Relaxed structures: RbPb2PBr2

The amount of Se in RbPb2PBr2 was varied, by putting it in place of one Br atom in cells of 24 and 12 atoms. In each cell the atoms and the lattice relaxed.

RbPb2PBr2 (P-6m2), relaxed in r2SCAN (VASP):
{"group": "P-6m2", "cell": {"a": 4.253, "c": 12.504}, "sites": [["Br", "2i", "2/3", "1/3", 0.3172], ["P", "1a", 0, 0, 0], ["Pb", "2h", "1/3", "2/3", 0.1344], ["Rb", "1d", "1/3", "2/3", 0.5]]}

Se substituting for Br in RbPb2PBr2 (P-6m2), 12.5% Se, spin-polarized, relaxed in r2SCAN (VASP):
{"group": "P3m1", "cell": {"a": 8.514, "c": 12.436}, "sites": [["Br", "1a", 0, 0, 0.3259], ["Br", "3d", 0.0013, 0.5007, 0.6816], ["Br", "3d", 0.5006, 0.0012, 0.3157], ["P", "1c", "2/3", "1/3", 0.0184], ["P", "3d", 0.1678, 0.3355, 0.9981], ["Pb", "1b", "1/3", "2/3", 0.1374], ["Pb", "1b", "1/3", "2/3", 0.8699], ["Pb", "3d", 0.3169, 0.1584, 0.8541], ["Pb", "3d", 0.3352, 0.1676, 0.129], ["Rb", "1b", "1/3", "2/3", 0.4968], ["Rb", "3d", 0.3297, 0.1649, 0.5016], ["Se", "1a", 0, 0, 0.7115]]}

Se substituting for Br in RbPb2PBr2 (P-6m2), 12.5% Se, spin-polarized, relaxed in PBE (Quantum ESPRESSO):
{"group": "P3m1", "cell": {"a": 8.619, "c": 12.455}, "sites": [["Br", "1a", 0, 0, 0.3246], ["Br", "3d", 0.0001, 0.5, 0.6829], ["Br", "3d", 0.0003, 0.5001, 0.3157], ["P", "1c", "2/3", "1/3", 0.0147], ["P", "3d", 0.1677, 0.3354, 0.9992], ["Pb", "1b", "1/3", "2/3", 0.1388], ["Pb", "1b", "1/3", "2/3", 0.871], ["Pb", "3d", 0.315, 0.1575, 0.8541], ["Pb", "3d", 0.3368, 0.1684, 0.1281], ["Rb", "1b", "1/3", "2/3", 0.4984], ["Rb", "3d", 0.3298, 0.1649, 0.501], ["Se", "1a", 0, 0, 0.7098]]}

Se substituting for Br in RbPb2PBr2 (P-6m2), 25% Se, spin-polarized, relaxed in r2SCAN (VASP):
12
Lattice="-2.1264 3.6831 0 -2.1264 -3.6831 0 0 0 24.6862" pbc="T T T"
P 0 0 0.019
Pb -2.126 -1.228 1.69
Br -2.126 1.228 3.973
Rb -2.126 -1.228 6.266
Se -2.126 1.228 8.707
Pb -2.126 -1.228 10.326
P 0 0 12.521
Pb -2.126 -1.228 13.843
Br -2.126 1.228 16.199
Rb -2.126 -1.228 18.438
Br -2.126 1.228 20.772
Pb -2.126 -1.228 23.018

Se substituting for Br in RbPb2PBr2 (P-6m2), 25% Se, spin-polarized, relaxed in PBE (Quantum ESPRESSO):
12
Lattice="-2.1504 3.7247 0 -2.1504 -3.7247 0 0 0 24.7525" pbc="T T T"
P 0 0 0.02
Pb -2.15 -1.242 1.693
Br -2.15 1.242 3.978
Rb -2.15 -1.242 6.285
Se -2.15 1.242 8.742
Pb -2.15 -1.242 10.363
P 0 0 12.539
Pb -2.15 -1.242 13.873
Br -2.15 1.242 16.24
Rb -2.15 -1.242 18.485
Br -2.15 1.242 20.837
Pb -2.15 -1.242 23.084
